Relaxed structures: P-3m1 Ta2C(01-11) on P6/mmm BaAg5(10-10)

3 cells of Ta2C(01-11) on 2 of BaAg5(10-10), with [1-101] along [1-213]; the film is strained by +3.7% and −2.4% in the plane and −0.5% along its normal. The learned potential PET-MAD placed the film on the substrate, for up to three pairs of terminations. DFT then relaxed up to 6 Å on each side of the interface, with the rest of the substrate held and the rest of the film rigid, and the same atoms of each slab alone.

The interface (30 Ag, 6 Ba, 15 C and 30 Ta atoms), relaxed in r2SCAN+rVV10:
81
Lattice="4.5406 5.8249 0 -4.5406 5.8249 0 0 0 38.4" pbc="T T F"
Ba 0.004 2.912 6.818
Ba 0.004 8.737 6.818
Ag -2.275 5.824 6.978
Ag 2.266 5.824 6.978
Ag -0.004 5.828 8.638
Ag 4.537 5.828 8.638
Ag -2.272 4.35 9.414
Ag 2.268 4.35 9.414
Ag -2.273 7.301 9.409
Ag 2.268 7.301 9.409
Ag -0.002 2.913 10.22
Ag -0.002 8.739 10.22
Ba 0 0 11.928
Ag -2.27 2.913 11.928
Ag 2.27 2.913 11.928
Ba 0 5.825 11.928
Ag 0 2.913 13.61
Ag 0 8.737 13.61
Ag -2.27 4.369 14.45
Ag 2.27 4.369 14.45
Ag -2.27 7.281 14.45
Ag 2.27 7.281 14.45
Ag 0 0 15.291
Ag 0 5.825 15.291
Ba -0.003 2.955 16.924
Ba -0.003 8.678 16.892
Ag -2.198 5.824 17.015
Ag 2.197 5.824 17.015
Ag 0 11.602 18.519
Ag 0 5.88 19.036
Ag -2.426 4.256 19.384
Ag 2.425 4.255 19.381
Ag -2.489 7.204 19.592
Ag 2.488 7.206 19.588
Ag 0 3.286 20.074
Ag -0.001 8.526 20.067
Ta -1.501 4.839 22.022
Ta 1.508 4.839 22.021
Ta 0.003 10.658 21.98
C -3.013 6.331 22.086
C 3.019 6.331 22.086
C 0.003 6.329 22.17
Ta -1.52 7.884 22.344
Ta 1.524 7.884 22.343
Ta 0.002 1.982 22.375
Ta -3.022 6.14 24.364
Ta 3.027 6.14 24.364
Ta 0.003 6.151 24.362
C 0.002 1.892 24.505
C -1.512 7.734 24.482
C 1.517 7.734 24.482
Ta -1.505 3.495 24.632
Ta 1.509 3.495 24.632
Ta 0.002 9.327 24.626
Ta 0.003 1.717 26.659
Ta -1.511 7.542 26.659
Ta 1.516 7.542 26.659
C -1.512 3.288 26.827
C 1.515 3.288 26.827
C 0.002 9.113 26.827
Ta -3.025 4.86 26.996
Ta 0.002 4.86 26.996
Ta 3.029 4.86 26.996
Ta -1.513 3.048 29.02
Ta 1.514 3.048 29.02
Ta 0 8.873 29.02
C -3.026 4.63 29.189
C 0.002 4.63 29.189
C 3.029 4.63 29.189
Ta 0.001 0.374 29.277
Ta -1.512 6.198 29.277
Ta 1.515 6.198 29.277
Ta -3.025 4.529 31.306
Ta 0.002 4.529 31.306
Ta 3.029 4.529 31.306
Ta -3.023 7.54 31.53
Ta 0.004 7.54 31.53
Ta 3.031 7.54 31.53
C 0.003 0.222 31.598
C -1.51 6.046 31.598
C 1.517 6.046 31.598

The strained slab of P-3m1 Ta2C(01-11) alone (15 C and 30 Ta atoms), relaxed in r2SCAN+rVV10:
45
Lattice="4.5406 5.8249 0 -4.5406 5.8249 0 0 0 23.04" pbc="T T F"
C -3.023 6.298 6.709
C 0.004 6.298 6.709
C 3.031 6.298 6.709
Ta -1.51 4.763 6.807
Ta 1.518 4.763 6.807
Ta 0.004 10.588 6.807
Ta 0.004 1.985 7.038
Ta -1.51 7.81 7.038
Ta 1.517 7.81 7.038
Ta -3.023 6.111 9.05
Ta 0.004 6.111 9.05
Ta 3.031 6.111 9.05
C 0.004 1.866 9.181
C -1.51 7.691 9.181
C 1.517 7.691 9.181
Ta -1.51 3.451 9.339
Ta 1.517 3.451 9.339
Ta 0.004 9.276 9.339
Ta 0.004 1.675 11.353
Ta -1.51 7.5 11.353
Ta 1.517 7.5 11.353
C -1.51 3.247 11.521
C 1.517 3.247 11.521
C 0.003 9.072 11.521
Ta -3.024 4.818 11.69
Ta 0.003 4.818 11.69
Ta 3.03 4.818 11.69
Ta -1.512 3.006 13.714
Ta 1.515 3.006 13.714
Ta 0.001 8.831 13.714
C -3.024 4.588 13.883
C 0.003 4.588 13.883
C 3.03 4.588 13.883
Ta 0.003 0.332 13.971
Ta -1.511 6.157 13.971
Ta 1.516 6.157 13.971
Ta -3.024 4.488 16
Ta 0.003 4.488 16
Ta 3.03 4.488 16
Ta -3.022 7.498 16.224
Ta 0.006 7.498 16.224
Ta 3.033 7.498 16.224
C 0.005 0.18 16.292
C -1.509 6.005 16.292
C 1.518 6.005 16.292

The interface (30 Ag, 6 Ba, 15 C and 30 Ta atoms), relaxed in r2SCAN+rVV10:
81
Lattice="4.5406 5.8249 0 -4.5406 5.8249 0 0 0 38.4" pbc="T T F"
Ag -0.005 5.827 6.542
Ag 4.536 5.827 6.542
Ag -2.274 4.408 7.29
Ag 2.267 4.408 7.29
Ag -2.274 7.246 7.291
Ag 2.267 7.246 7.291
Ag -0.004 2.915 7.887
Ag -0.004 8.74 7.887
Ag -2.272 2.914 9.725
Ag 2.269 2.914 9.725
Ba -0.006 5.824 9.732
Ba 4.534 5.824 9.732
Ag 0 2.913 11.396
Ag 0 8.737 11.396
Ag -2.27 4.369 12.237
Ag 2.27 4.369 12.237
Ag -2.27 7.281 12.237
Ag 2.27 7.281 12.237
Ag 0 0 13.078
Ag 0 5.825 13.078
Ba 0 2.913 14.759
Ag -2.27 5.825 14.759
Ag 2.27 5.825 14.759
Ba 0 8.737 14.759
Ag 0.001 11.644 16.338
Ag -0.003 5.812 16.38
Ag -2.296 4.381 17.317
Ag 2.292 4.379 17.311
Ag -2.272 7.287 17.298
Ag 2.269 7.286 17.281
Ag -0.002 2.973 18.028
Ag -0.002 8.751 18.142
Ba -0.004 0.072 19.544
Ba 0.005 5.879 19.645
Ag -2.172 2.849 19.93
Ag 2.158 2.881 19.952
Ta 0.096 4.047 22.31
Ta -2.929 4.122 22.284
Ta 3.122 4.117 22.287
C -1.398 5.648 22.309
C 1.591 5.646 22.308
C 0.094 11.482 22.318
Ta -2.911 7.184 22.531
Ta 3.099 7.193 22.54
Ta 0.099 7.223 22.602
Ta -1.415 5.49 24.58
Ta 1.607 5.489 24.581
Ta 0.095 11.32 24.571
C -2.93 7.067 24.682
C 0.095 7.076 24.703
C 3.12 7.069 24.684
Ta 0.097 2.83 24.833
Ta -1.428 8.665 24.84
Ta 1.616 8.666 24.84
Ta -2.932 6.887 26.867
Ta 0.095 6.887 26.867
Ta 3.122 6.887 26.867
C 0.095 2.633 27.036
C -1.419 8.458 27.036
C 1.608 8.458 27.036
Ta -1.419 4.205 27.204
Ta 1.608 4.205 27.204
Ta 0.095 10.03 27.204
Ta 0.093 2.393 29.229
Ta -1.42 8.218 29.229
Ta 1.607 8.218 29.229
C -1.419 3.975 29.397
C 1.608 3.975 29.397
C 0.094 9.8 29.397
Ta -2.933 5.543 29.485
Ta 0.094 5.543 29.485
Ta 3.121 5.543 29.485
Ta -1.419 3.875 31.514
Ta 1.608 3.875 31.514
Ta 0.094 9.699 31.514
Ta 0.097 1.06 31.738
Ta -1.417 6.885 31.738
Ta 1.611 6.885 31.738
C -2.931 5.391 31.806
C 0.096 5.391 31.806
C 3.123 5.391 31.806
